Relaxed structures: R-3m LaCuO2(11-20) on Cmcm KCuO2(010)

2 cells of LaCuO2(11-20) on 3 of KCuO2(010), with [2-201] along [10-1]; the film is strained by −2.8% and −4.1% in the plane and +3.6% along its normal. The learned potential PET-MAD placed the film on the substrate, for up to three pairs of terminations. DFT then relaxed up to 6 Å on each side of the interface, with the rest of the substrate held and the rest of the film rigid, and the same atoms of each slab alone.

The interface (44 Cu, 24 K, 20 La and 88 O atoms), relaxed in r2SCAN+rVV10:
176
Lattice="4.301 5.4063 0 -8.6021 5.4063 0 0 0 53.76" pbc="T T F"
K -2.145 1.352 6.627
K -6.446 6.758 6.627
K -2.145 6.758 6.627
O 0.006 0.027 7.542
O 0.005 2.677 7.543
O -4.295 5.434 7.542
O 0.006 5.434 7.542
O -4.296 8.083 7.543
O 0.005 8.083 7.543
Cu -4.299 4.055 8.723
Cu 0.002 4.055 8.723
Cu -4.299 9.462 8.723
Cu 0.002 1.351 8.795
Cu -4.299 6.758 8.795
Cu 0.003 6.758 8.795
O -4.303 2.732 9.974
O -0.001 2.732 9.974
O -4.3 5.377 9.976
O 0.001 5.377 9.976
O -4.303 8.139 9.974
O -4.3 10.783 9.976
K -6.446 4.053 11.061
K -2.145 4.053 11.061
K 2.156 4.053 11.061
K 0 1.352 12.226
K -4.301 6.758 12.226
K 0 6.758 12.226
O -2.151 2.678 13.316
O -6.452 5.432 13.316
O -2.151 5.432 13.316
O 2.151 5.432 13.316
O -6.451 8.084 13.316
O -2.15 8.084 13.316
Cu -6.452 4.055 14.51
Cu -2.151 4.055 14.51
Cu 2.15 4.055 14.51
Cu -2.151 1.352 14.569
Cu -6.452 6.758 14.569
Cu -2.151 6.758 14.569
O -2.151 2.729 15.763
O 2.151 2.729 15.763
O -6.452 5.381 15.763
O -2.151 5.381 15.763
O 2.151 5.381 15.763
O -2.151 8.135 15.763
K -4.301 4.055 16.853
K 0 4.055 16.853
K -4.301 9.461 16.853
K -2.151 1.352 18.021
K -6.452 6.758 18.021
K -2.151 6.758 18.021
O 0 0.025 19.111
O 0 2.678 19.111
O -4.301 5.432 19.111
O 0 5.432 19.111
O -4.301 8.084 19.111
O 0 8.084 19.111
Cu -4.301 4.055 20.305
Cu 0 4.055 20.305
Cu -4.301 9.461 20.305
Cu 0 1.352 20.364
Cu -4.301 6.758 20.364
Cu 0 6.758 20.364
O -4.301 2.729 21.558
O 0 2.729 21.558
O -4.301 5.381 21.558
O 0 5.381 21.558
O -4.301 8.135 21.558
O -4.301 10.787 21.558
K -6.452 4.055 22.648
K -2.151 4.055 22.648
K 2.15 4.055 22.648
K -0.026 1.34 23.691
K 0.066 6.77 23.83
K -4.396 6.746 23.854
O 2.022 2.648 24.878
O -1.937 2.695 24.949
O -6.638 5.402 24.941
O -2.004 5.427 24.943
O 2.236 5.453 24.888
O -2.214 8.099 24.961
Cu 2.008 4.062 26.05
Cu -1.788 4.056 26.149
Cu -6.894 6.757 26.12
Cu -2.617 9.464 26.133
Cu -1.871 1.339 26.157
Cu -2.241 6.743 26.168
O 1.498 2.744 27.249
O -7.311 5.421 27.32
O 2.355 5.369 27.318
O -1.639 2.678 27.392
K -4.254 3.505 27.39
O -2.07 5.406 27.402
O -2.608 8.077 27.362
K -4.937 8.721 28.416
K 0.193 4.779 28.508
La 0.124 1.351 29.14
La -2.418 6.812 29.549
O -4.747 6.382 29.563
O -0.603 8.269 29.821
Cu -4.931 4.638 29.886
O 1.368 2.992 30.176
O 2.569 6.322 30.428
Cu 2.044 4.606 30.664
O -0.842 5.722 30.812
O -7.632 5.804 31.208
Cu -3.23 9.451 31.431
La -5.718 7.13 31.604
La 0.766 7.372 31.563
O -3.289 7.676 31.648
Cu -1.074 4.229 31.727
O -1.686 2.944 32.745
La -0.451 1.071 33.345
O -4.842 5.69 33.327
O 1.557 5.733 33.293
Cu 1.514 3.968 33.39
Cu -5.018 3.935 33.51
La -2.556 6.341 33.482
O 1.63 2.208 33.645
O -0.592 7.575 33.62
O -1.468 1.957 35.416
Cu -1.508 3.725 35.418
O -8.002 5.492 35.419
O -1.55 5.492 35.419
La -5.812 6.427 35.419
La 0.64 6.427 35.419
O -3.619 7.363 35.416
Cu -3.658 9.132 35.418
La -0.435 1.021 37.403
Cu -4.734 3.725 37.402
Cu 1.718 3.725 37.402
O -4.776 5.492 37.404
O 1.676 5.492 37.404
La -2.586 6.427 37.403
O -6.844 7.363 37.401
O -0.393 7.363 37.401
O -1.468 1.957 39.385
Cu -1.508 3.725 39.387
O -8.002 5.492 39.388
O -1.55 5.492 39.388
La -5.812 6.427 39.388
La 0.64 6.427 39.388
O -3.619 7.363 39.385
Cu -3.658 9.132 39.387
La -0.435 1.021 41.372
Cu -4.734 3.725 41.371
Cu 1.718 3.725 41.371
O -4.776 5.492 41.373
O 1.676 5.492 41.373
La -2.586 6.427 41.372
O -6.844 7.363 41.37
O -0.393 7.363 41.37
O -1.478 1.95 43.349
Cu -1.504 3.723 43.344
O -7.988 5.495 43.344
O -1.536 5.495 43.344
La -5.812 6.429 43.323
La 0.639 6.429 43.323
O -3.628 7.356 43.349
Cu -3.655 9.13 43.344
Cu -4.742 3.728 45.319
Cu 1.71 3.728 45.319
O -4.819 5.487 45.341
O 1.633 5.487 45.341
O -6.808 7.373 45.339
O -0.356 7.373 45.339
La -0.435 1.01 45.375
La -2.586 6.417 45.375
Cu -1.49 3.715 47.117
Cu -3.641 9.121 47.117
O -1.631 1.956 47.171
O -7.819 5.472 47.167
O -1.368 5.472 47.167
La -5.812 6.441 47.21
La 0.639 6.441 47.21
O -3.782 7.362 47.171

The strained slab of R-3m LaCuO2(11-20) alone (20 Cu, 20 La and 40 O atoms), relaxed in r2SCAN+rVV10:
80
Lattice="4.301 5.4063 0 -8.6021 5.4063 0 0 0 30.72" pbc="T T F"
La -0.459 1.282 6.601
Cu -4.42 3.487 6.616
Cu 2.03 3.486 6.613
O -4.282 5.244 6.579
O 2.169 5.242 6.578
La -2.608 6.688 6.601
O -6.834 7.142 6.558
O -0.381 7.143 6.561
La -5.782 6.016 8.335
La 0.67 6.013 8.336
Cu -1.824 3.719 8.42
O -8.151 5.482 8.355
O -1.699 5.481 8.355
Cu -3.972 9.126 8.42
O -1.641 1.964 8.469
O -3.79 7.371 8.468
O -6.753 7.2 10.28
O -0.302 7.2 10.279
La -0.422 1.053 10.399
Cu -4.564 3.562 10.357
Cu 1.887 3.562 10.358
La -2.573 6.46 10.399
O -4.655 5.322 10.456
O 1.797 5.322 10.457
O -1.448 1.923 12.354
Cu -1.488 3.692 12.355
O -7.982 5.458 12.357
O -1.53 5.458 12.357
La -5.791 6.394 12.356
La 0.66 6.394 12.356
O -3.598 7.33 12.354
Cu -3.638 9.098 12.355
La -0.415 0.988 14.34
Cu -4.714 3.692 14.34
Cu 1.738 3.692 14.34
O -4.756 5.458 14.341
O 1.696 5.458 14.341
La -2.566 6.394 14.34
O -6.824 7.33 14.338
O -0.373 7.33 14.338
O -1.448 1.923 16.323
Cu -1.488 3.692 16.324
O -7.982 5.458 16.326
O -1.53 5.458 16.326
La -5.791 6.394 16.325
La 0.66 6.394 16.325
O -3.598 7.33 16.323
Cu -3.638 9.098 16.324
La -0.415 0.988 18.309
Cu -4.714 3.692 18.309
Cu 1.738 3.692 18.309
O -4.756 5.458 18.31
O 1.696 5.458 18.31
La -2.566 6.394 18.309
O -6.824 7.33 18.307
O -0.373 7.33 18.307
O -1.457 1.916 20.286
Cu -1.484 3.69 20.281
O -7.967 5.461 20.282
O -1.516 5.461 20.282
La -5.792 6.396 20.26
La 0.659 6.396 20.26
O -3.608 7.323 20.286
Cu -3.635 9.096 20.281
La -0.415 0.977 22.313
Cu -4.721 3.694 22.257
Cu 1.73 3.694 22.257
O -4.798 5.453 22.279
O 1.653 5.453 22.279
La -2.565 6.383 22.313
O -6.787 7.339 22.276
O -0.336 7.339 22.276
O -1.611 1.922 24.109
Cu -1.47 3.681 24.054
O -7.799 5.439 24.104
O -1.348 5.439 24.104
La -5.792 6.408 24.148
La 0.659 6.408 24.148
O -3.761 7.329 24.109
Cu -3.62 9.088 24.054
